Relaxed structures from a DFT study of Fe on Al's site at the threading edge (a-type) dislocation in AlN (P63mc)

They can include metastable forms and reference structures, such as a clean host or a free molecule. Learned potentials proposed many of the starting structures, and made any amorphous part.

The defect in the dipole's cell (Al339FeN340, charge -1, net moment 4 μB), relaxed in r2SCAN:
680
Lattice="26.4386 0 -0.0002 1.6211 26.9622 -0.0001 0 0 9.9566" pbc="T T T"
Fe 24.483 21.966 0.093
N 6.079 8.884 1.844
N 8.927 9.114 1.824
N 22.112 16.187 1.83
N 20.734 18.952 1.83
N 18.989 0.14 1.9
N 22.249 0.16 1.898
N 15.707 0.26 1.899
N 25.574 0.319 1.897
N 2.45 0.487 1.897
N 12.388 0.452 1.897
N 5.767 0.655 1.9
N 9.064 0.692 1.904
N 17.412 2.843 1.897
N 20.625 2.803 1.895
N 23.853 2.852 1.896
N 0.692 2.992 1.897
N 14.157 2.976 1.901
N 4.001 3.17 1.899
N 10.834 3.194 1.893
N 7.374 3.385 1.91
N 19.072 5.491 1.892
N 22.218 5.485 1.891
N 15.931 5.579 1.894
N 25.387 5.563 1.893
N 2.15 5.723 1.897
N 12.779 5.746 1.886
N 5.38 5.96 1.904
N 8.548 6.447 1.891
N 17.613 8.237 1.885
N 20.653 8.175 1.883
N 23.703 8.212 1.883
N 26.728 8.348 1.883
N 14.606 8.386 1.887
N 3.249 8.569 1.877
N 11.652 8.569 1.881
N 19.166 10.906 1.875
N 22.151 10.885 1.874
N 25.122 11.001 1.876
N 16.213 11.06 1.881
N 1.606 11.231 1.879
N 13.29 11.263 1.882
N 4.503 11.482 1.868
N 10.447 11.594 1.864
N 7.427 11.679 1.855
N 20.654 13.56 1.861
N 23.609 13.631 1.865
N 17.732 13.723 1.872
N 26.502 13.905 1.878
N 14.825 13.952 1.88
N 2.985 14.122 1.875
N 11.931 14.2 1.875
N 5.933 14.297 1.871
N 8.945 14.318 1.871
N 19.232 16.351 1.855
N 16.356 16.631 1.876
N 24.955 16.577 1.877
N 1.459 16.772 1.877
N 13.438 16.848 1.878
N 4.424 16.938 1.877
N 7.439 17.007 1.877
N 10.458 16.977 1.878
N 23.288 19.218 1.872
N 17.971 19.286 1.865
N 26.276 19.404 1.876
N 15.039 19.492 1.877
N 2.843 19.564 1.88
N 12.029 19.627 1.882
N 5.901 19.667 1.883
N 8.973 19.688 1.883
N 20.324 21.755 1.898
N 16.999 22.026 1.891
N 27.514 22.123 1.891
N 13.776 22.22 1.89
N 4.26 22.269 1.889
N 7.433 22.345 1.89
N 10.598 22.328 1.89
N 22.242 24.395 1.908
N 18.894 24.502 1.9
N 25.638 24.621 1.899
N 15.56 24.723 1.895
N 2.515 24.791 1.893
N 5.791 24.938 1.895
N 12.271 24.923 1.896
N 9.037 25.002 1.896
N 24.308 21.924 1.976
Al 22.111 17.907 2.438
Al 21.742 20.465 2.427
Al 18.545 21.016 2.45
Al 19.014 1.945 2.476
Al 22.244 1.961 2.475
Al 15.764 2.057 2.478
Al 25.521 2.103 2.477
Al 12.475 2.227 2.484
Al 2.381 2.273 2.478
Al 5.721 2.462 2.476
Al 9.069 2.519 2.479
Al 17.482 4.641 2.481
Al 20.643 4.598 2.479
Al 23.819 4.646 2.479
Al 0.588 4.779 2.48
Al 14.326 4.766 2.487
Al 3.83 4.957 2.478
Al 7.166 5.211 2.473
Al 19.116 7.285 2.482
Al 22.19 7.279 2.481
Al 16.063 7.376 2.486
Al 25.259 7.357 2.482
Al 1.855 7.51 2.484
Al 13.05 7.536 2.494
Al 4.809 7.722 2.481
Al 10.051 7.816 2.494
Al 7.579 8.057 2.458
Al 17.649 10.028 2.482
Al 20.655 9.962 2.479
Al 23.669 10.002 2.479
Al 26.652 10.143 2.48
Al 14.687 10.185 2.483
Al 3.141 10.366 2.477
Al 11.749 10.396 2.476
Al 6.026 10.639 2.474
Al 8.912 10.799 2.472
Al 19.157 12.684 2.476
Al 22.151 12.662 2.474
Al 25.125 12.787 2.477
Al 16.217 12.855 2.479
Al 1.591 13.033 2.476
Al 13.3 13.071 2.477
Al 4.506 13.26 2.478
Al 10.411 13.349 2.481
Al 7.44 13.423 2.479
Al 20.64 15.317 2.468
Al 23.628 15.401 2.47
Al 17.724 15.508 2.473
Al 26.487 15.712 2.473
Al 14.832 15.756 2.476
Al 2.983 15.91 2.478
Al 11.916 15.979 2.48
Al 5.944 16.067 2.479
Al 8.94 16.089 2.48
Al 19.275 18.12 2.458
Al 16.444 18.433 2.473
Al 24.837 18.405 2.46
Al 1.377 18.564 2.474
Al 13.499 18.636 2.477
Al 4.391 18.721 2.476
Al 7.438 18.788 2.478
Al 10.485 18.759 2.478
Al 25.941 21.173 2.457
Al 2.698 21.346 2.467
Al 15.327 21.265 2.465
Al 12.156 21.411 2.472
Al 5.859 21.452 2.474
Al 9.007 21.473 2.474
Al 20.542 23.561 2.46
Al 24.006 23.658 2.456
Al 17.172 23.805 2.466
Al 27.334 23.898 2.462
Al 13.872 24.008 2.47
Al 4.181 24.052 2.471
Al 7.422 24.136 2.473
Al 10.635 24.119 2.473
Al 22.245 26.222 2.468
Al 18.951 26.309 2.471
Al 25.568 26.395 2.467
Al 15.632 26.511 2.474
Al 2.447 26.571 2.474
Al 5.758 26.73 2.474
Al 12.302 26.724 2.474
Al 9.039 26.805 2.473
Al 11.304 4.841 2.581
N 7.531 8.026 4.32
N 6.025 10.622 4.347
N 8.905 10.777 4.327
N 20.631 15.287 4.341
N 23.649 15.364 4.348
N 22.126 17.85 4.302
N 19.272 18.09 4.327
N 19.011 1.967 4.386
N 22.246 1.989 4.385
N 15.759 2.082 4.387
N 25.523 2.136 4.384
N 2.382 2.303 4.386
N 12.461 2.268 4.39
N 5.723 2.49 4.394
N 9.074 2.55 4.4
N 20.643 4.611 4.381
N 17.481 4.65 4.382
N 23.817 4.662 4.38
N 0.583 4.796 4.381
N 14.316 4.782 4.384
N 3.819 4.971 4.384
N 11.175 4.954 4.36
N 7.151 5.216 4.393
N 19.115 7.282 4.374
N 22.187 7.278 4.373
N 16.065 7.367 4.375
N 25.254 7.353 4.372
N 1.839 7.497 4.369
N 13.065 7.518 4.372
N 4.773 7.695 4.361
N 10.084 7.73 4.368
N 17.641 10.012 4.369
N 20.652 9.951 4.367
N 23.673 9.989 4.367
N 26.66 10.123 4.367
N 14.68 10.165 4.371
N 3.147 10.343 4.366
N 11.742 10.364 4.373
N 22.154 12.643 4.358
N 19.144 12.663 4.36
N 16.2 12.832 4.366
N 25.143 12.761 4.362
N 1.607 13.009 4.367
N 13.284 13.045 4.371
N 4.519 13.242 4.361
N 10.397 13.328 4.357
N 7.444 13.407 4.352
N 17.709 15.484 4.356
N 14.819 15.731 4.368
N 26.502 15.686 4.365
N 2.996 15.892 4.366
N 11.904 15.961 4.366
N 5.952 16.055 4.364
N 8.938 16.077 4.364
N 16.446 18.41 4.364
N 24.854 18.369 4.358
N 1.384 18.551 4.368
N 13.498 18.623 4.371
N 4.398 18.714 4.371
N 7.442 18.784 4.371
N 10.486 18.753 4.371
N 21.732 20.524 4.372
N 18.551 21.024 4.383
N 25.992 21.174 4.373
N 15.332 21.27 4.382
N 2.709 21.352 4.375
N 12.159 21.416 4.38
N 5.865 21.459 4.378
N 9.011 21.479 4.378
N 20.537 23.587 4.389
N 24.007 23.749 4.383
N 17.17 23.83 4.384
N 27.344 23.932 4.382
N 13.87 24.03 4.384
N 4.187 24.076 4.383
N 10.635 24.136 4.383
N 7.426 24.154 4.383
N 18.945 26.337 4.388
N 22.244 26.255 4.39
N 25.572 26.446 4.381
N 15.626 26.542 4.386
N 2.452 26.607 4.385
N 5.763 26.759 4.388
N 9.042 26.829 4.389
N 12.299 26.752 4.39
Al 12.756 5.745 4.948
Al 5.353 5.968 4.947
Al 8.509 6.519 4.932
Al 8.908 9.065 4.942
Al 20.785 18.913 4.93
Al 20.345 21.757 4.948
Al 18.995 0.156 4.961
Al 22.255 0.183 4.963
Al 15.709 0.281 4.962
Al 25.573 0.348 4.966
Al 2.447 0.514 4.965
Al 12.389 0.482 4.961
Al 5.765 0.677 4.963
Al 9.061 0.71 4.961
Al 20.629 2.815 4.964
Al 17.416 2.856 4.964
Al 23.854 2.87 4.963
Al 0.687 3.014 4.963
Al 14.16 2.994 4.958
Al 3.993 3.192 4.961
Al 10.836 3.25 4.952
Al 7.366 3.405 4.958
Al 19.075 5.495 4.965
Al 22.219 5.492 4.965
Al 15.935 5.582 4.963
Al 25.382 5.572 4.962
Al 2.135 5.73 4.958
Al 17.613 8.23 4.969
Al 20.653 8.172 4.968
Al 23.702 8.209 4.967
Al 26.725 8.339 4.967
Al 14.607 8.375 4.971
Al 11.639 8.54 4.965
Al 3.24 8.55 4.966
Al 6.069 8.863 4.955
Al 19.161 10.896 4.969
Al 22.154 10.876 4.968
Al 16.204 11.045 4.969
Al 25.132 10.988 4.968
Al 1.616 11.213 4.965
Al 13.277 11.24 4.968
Al 4.511 11.465 4.964
Al 10.423 11.563 4.966
Al 7.43 11.656 4.962
Al 20.652 13.547 4.966
Al 23.622 13.616 4.966
Al 17.722 13.708 4.965
Al 14.812 13.93 4.966
Al 26.515 13.888 4.963
Al 2.997 14.106 4.967
Al 11.912 14.177 4.969
Al 5.941 14.283 4.967
Al 8.939 14.305 4.966
Al 22.121 16.173 4.958
Al 19.236 16.336 4.958
Al 16.353 16.61 4.964
Al 24.959 16.557 4.958
Al 1.462 16.761 4.968
Al 13.43 16.829 4.969
Al 4.428 16.928 4.969
Al 7.439 17 4.968
Al 10.453 16.966 4.969
Al 23.262 19.136 4.982
Al 18.01 19.26 4.965
Al 26.257 19.395 4.973
Al 15.058 19.477 4.969
Al 2.834 19.561 4.971
Al 12.035 19.621 4.97
Al 5.898 19.666 4.969
Al 8.973 19.686 4.969
Al 17.015 22.035 4.959
Al 24.491 22.081 5.031
Al 27.524 22.145 4.97
Al 13.783 22.229 4.964
Al 4.254 22.28 4.967
Al 10.6 22.336 4.966
Al 7.431 22.354 4.966
Al 22.251 24.421 4.963
Al 18.902 24.522 4.959
Al 15.566 24.745 4.962
Al 25.652 24.671 4.976
Al 2.511 24.817 4.966
Al 12.271 24.94 4.963
Al 5.788 24.957 4.965
Al 9.035 25.017 4.964
N 6.079 8.884 6.822
N 8.927 9.114 6.803
N 4.503 11.483 6.847
N 10.447 11.594 6.843
N 7.427 11.679 6.833
N 20.655 13.561 6.84
N 23.609 13.632 6.843
N 5.933 14.297 6.849
N 8.945 14.318 6.85
N 22.113 16.192 6.813
N 19.231 16.349 6.832
N 20.733 18.935 6.788
N 17.971 19.285 6.846
N 26.276 19.401 6.842
N 24.381 21.971 6.815
N 18.991 0.138 6.876
N 22.251 0.158 6.879
N 15.707 0.259 6.877
N 25.574 0.321 6.875
N 2.451 0.488 6.875
N 12.388 0.452 6.875
N 5.767 0.655 6.879
N 9.064 0.692 6.883
N 17.412 2.843 6.875
N 20.626 2.802 6.874
N 23.853 2.852 6.875
N 0.692 2.993 6.875
N 14.158 2.976 6.879
N 4.001 3.17 6.878
N 10.834 3.194 6.872
N 7.374 3.385 6.888
N 19.072 5.491 6.87
N 22.218 5.485 6.869
N 15.931 5.579 6.872
N 25.387 5.563 6.872
N 2.15 5.723 6.875
N 12.779 5.746 6.864
N 5.381 5.96 6.882
N 8.548 6.447 6.869
N 17.613 8.237 6.864
N 20.653 8.175 6.862
N 23.703 8.212 6.861
N 26.728 8.348 6.861
N 14.606 8.385 6.866
N 3.249 8.569 6.856
N 11.652 8.569 6.859
N 19.166 10.906 6.854
N 22.151 10.885 6.852
N 25.122 11.001 6.854
N 16.213 11.06 6.859
N 1.606 11.231 6.857
N 13.29 11.262 6.86
N 17.731 13.723 6.85
N 26.502 13.906 6.856
N 14.825 13.952 6.858
N 2.985 14.122 6.853
N 11.931 14.2 6.854
N 16.356 16.631 6.854
N 24.955 16.579 6.852
N 1.459 16.773 6.853
N 13.438 16.848 6.856
N 4.424 16.938 6.855
N 7.439 17.007 6.856
N 10.458 16.977 6.856
N 23.292 19.224 6.854
N 15.039 19.492 6.856
N 2.843 19.566 6.859
N 12.029 19.627 6.86
N 5.901 19.667 6.861
N 8.973 19.688 6.861
N 20.31 21.755 6.866
N 16.994 22.027 6.865
N 27.528 22.129 6.857
N 13.775 22.221 6.867
N 4.262 22.269 6.865
N 7.434 22.345 6.867
N 10.598 22.328 6.868
N 22.236 24.389 6.876
N 18.892 24.502 6.877
N 25.652 24.629 6.875
N 15.56 24.724 6.872
N 2.52 24.793 6.87
N 5.792 24.938 6.872
N 12.271 24.924 6.874
N 9.037 25.002 6.874
Al 7.579 8.057 7.436
Al 20.64 15.319 7.448
Al 22.114 17.91 7.435
Al 19.274 18.116 7.439
Al 21.67 20.452 7.422
Al 18.53 21.02 7.432
Al 25.958 21.174 7.431
Al 15.324 21.266 7.443
Al 12.155 21.411 7.45
Al 20.536 23.559 7.442
Al 17.169 23.806 7.445
Al 27.343 23.898 7.448
Al 13.871 24.008 7.448
Al 18.951 26.309 7.449
Al 19.014 1.944 7.455
Al 22.245 1.96 7.456
Al 15.764 2.056 7.456
Al 25.521 2.103 7.458
Al 12.475 2.227 7.463
Al 2.382 2.273 7.456
Al 5.721 2.462 7.455
Al 9.069 2.519 7.457
Al 17.482 4.64 7.459
Al 20.643 4.598 7.458
Al 23.818 4.646 7.458
Al 0.588 4.779 7.459
Al 14.326 4.766 7.465
Al 3.83 4.958 7.456
Al 7.166 5.211 7.451
Al 19.116 7.285 7.46
Al 22.19 7.279 7.459
Al 16.063 7.376 7.464
Al 25.259 7.357 7.46
Al 1.855 7.51 7.462
Al 13.05 7.535 7.472
Al 4.809 7.722 7.459
Al 10.051 7.816 7.472
Al 17.65 10.028 7.46
Al 20.655 9.962 7.458
Al 23.669 10.002 7.458
Al 26.651 10.143 7.459
Al 14.687 10.185 7.461
Al 3.141 10.366 7.455
Al 11.749 10.396 7.454
Al 6.026 10.639 7.452
Al 8.912 10.799 7.451
Al 19.157 12.685 7.455
Al 22.151 12.663 7.453
Al 25.124 12.788 7.456
Al 16.217 12.854 7.457
Al 1.591 13.034 7.455
Al 13.3 13.071 7.455
Al 4.506 13.26 7.456
Al 10.411 13.349 7.459
Al 7.44 13.423 7.458
Al 23.63 15.402 7.451
Al 17.723 15.507 7.451
Al 26.487 15.713 7.453
Al 14.832 15.756 7.454
Al 2.982 15.91 7.456
Al 11.915 15.979 7.458
Al 5.944 16.067 7.458
Al 8.94 16.089 7.458
Al 16.443 18.432 7.452
Al 24.845 18.405 7.454
Al 1.377 18.565 7.456
Al 13.498 18.636 7.455
Al 4.392 18.721 7.456
Al 7.439 18.788 7.456
Al 10.485 18.759 7.456
Al 2.702 21.347 7.453
Al 5.86 21.452 7.452
Al 9.007 21.473 7.453
Al 24.005 23.651 7.456
Al 4.183 24.052 7.451
Al 7.422 24.136 7.452
Al 10.635 24.119 7.452
Al 22.245 26.217 7.453
Al 25.57 26.393 7.464
Al 15.632 26.511 7.452
Al 2.448 26.572 7.454
Al 5.758 26.731 7.452
Al 12.302 26.724 7.452
Al 9.039 26.805 7.452
Al 11.304 4.841 7.559
N 11.175 4.954 9.338
N 1.838 7.496 9.347
N 4.773 7.695 9.339
N 10.084 7.73 9.347
N 7.531 8.025 9.298
N 17.642 10.013 9.347
N 20.652 9.952 9.345
N 23.673 9.989 9.345
N 26.659 10.123 9.345
N 14.68 10.165 9.349
N 3.147 10.343 9.344
N 6.026 10.622 9.325
N 8.905 10.777 9.305
N 22.154 12.645 9.337
N 19.147 12.667 9.338
N 16.201 12.832 9.344
N 25.142 12.761 9.34
N 1.607 13.008 9.345
N 13.284 13.045 9.349
N 4.52 13.24 9.339
N 10.397 13.328 9.336
N 7.444 13.406 9.331
N 20.639 15.297 9.32
N 23.651 15.366 9.326
N 17.711 15.484 9.335
N 14.819 15.731 9.347
N 26.502 15.684 9.344
N 3 15.887 9.344
N 11.905 15.961 9.345
N 5.954 16.054 9.342
N 8.939 16.077 9.342
N 22.158 17.883 9.293
N 19.278 18.09 9.308
N 16.446 18.409 9.342
N 24.867 18.364 9.341
N 1.4 18.535 9.348
N 13.498 18.623 9.349
N 4.403 18.713 9.349
N 7.444 18.784 9.349
N 10.486 18.753 9.35
N 21.64 20.516 9.334
N 26.085 21.125 9.315
N 23.962 23.786 9.341
N 19.009 1.969 9.365
N 22.247 1.984 9.364
N 15.758 2.083 9.365
N 25.521 2.13 9.363
N 2.382 2.303 9.365
N 12.46 2.268 9.368
N 5.723 2.49 9.372
N 9.074 2.55 9.378
N 20.643 4.609 9.359
N 17.48 4.652 9.36
N 23.817 4.66 9.359
N 0.582 4.794 9.359
N 14.316 4.783 9.362
N 3.818 4.97 9.362
N 7.151 5.216 9.371
N 19.115 7.282 9.353
N 22.187 7.277 9.351
N 16.065 7.367 9.353
N 25.254 7.352 9.35
N 13.065 7.518 9.351
N 11.742 10.364 9.351
N 18.528 21.03 9.363
N 15.326 21.271 9.36
N 2.725 21.354 9.359
N 12.158 21.416 9.358
N 5.869 21.46 9.357
N 9.012 21.48 9.357
N 20.523 23.589 9.369
N 17.165 23.832 9.362
N 27.35 23.928 9.362
N 13.869 24.03 9.363
N 4.19 24.077 9.362
N 10.635 24.136 9.361
N 7.427 24.154 9.362
N 18.941 26.339 9.366
N 22.23 26.262 9.37
N 25.573 26.427 9.371
N 15.624 26.544 9.364
N 2.453 26.606 9.364
N 5.764 26.76 9.366
N 9.042 26.829 9.367
N 12.299 26.752 9.368
Al 18.991 0.159 9.94
Al 22.255 0.17 9.937
Al 15.708 0.282 9.94
Al 25.568 0.336 9.943
Al 2.446 0.513 9.943
Al 12.388 0.482 9.94
Al 5.765 0.678 9.941
Al 9.06 0.71 9.94
Al 20.629 2.812 9.942
Al 17.415 2.857 9.942
Al 23.854 2.866 9.941
Al 0.686 3.011 9.941
Al 14.16 2.995 9.936
Al 3.992 3.192 9.939
Al 10.835 3.25 9.93
Al 7.366 3.406 9.937
Al 19.075 5.495 9.944
Al 22.219 5.491 9.943
Al 15.935 5.582 9.942
Al 25.382 5.571 9.94
Al 2.135 5.729 9.936
Al 12.756 5.745 9.926
Al 5.353 5.968 9.925
Al 8.509 6.519 9.91
Al 17.613 8.231 9.947
Al 20.654 8.172 9.946
Al 23.702 8.209 9.945
Al 26.725 8.339 9.945
Al 14.607 8.375 9.949
Al 3.239 8.55 9.944
Al 11.639 8.54 9.943
Al 6.069 8.862 9.933
Al 8.908 9.065 9.921
Al 19.162 10.898 9.947
Al 22.154 10.878 9.946
Al 16.204 11.045 9.947
Al 25.132 10.988 9.946
Al 1.616 11.212 9.944
Al 13.277 11.24 9.946
Al 4.512 11.464 9.943
Al 10.423 11.563 9.944
Al 7.43 11.656 9.94
Al 20.655 13.553 9.944
Al 23.622 13.619 9.945
Al 17.722 13.708 9.944
Al 14.812 13.93 9.945
Al 26.515 13.888 9.941
Al 2.998 14.104 9.945
Al 11.912 14.177 9.947
Al 5.941 14.282 9.945
Al 8.939 14.304 9.944
Al 22.13 16.194 9.931
Al 19.237 16.338 9.937
Al 16.354 16.611 9.942
Al 24.958 16.564 9.937
Al 1.465 16.754 9.946
Al 13.431 16.829 9.947
Al 4.429 16.927 9.947
Al 7.439 17 9.946
Al 10.453 16.966 9.947
Al 20.794 18.912 9.923
Al 18.011 19.262 9.941
Al 23.292 19.256 9.937
Al 26.273 19.386 9.949
Al 15.058 19.478 9.947
Al 2.838 19.561 9.947
Al 12.036 19.621 9.948
Al 5.9 19.666 9.947
Al 8.974 19.686 9.947
Al 20.323 21.757 9.932
Al 17.006 22.037 9.94
Al 27.52 22.138 9.948
Al 13.781 22.229 9.943
Al 4.26 22.281 9.947
Al 10.6 22.336 9.944
Al 7.433 22.354 9.945
Al 22.254 24.415 9.935
Al 18.899 24.524 9.937
Al 25.611 24.609 9.943
Al 15.564 24.746 9.941
Al 2.507 24.814 9.943
Al 12.27 24.941 9.942
Al 5.789 24.958 9.943
Al 9.035 25.017 9.943
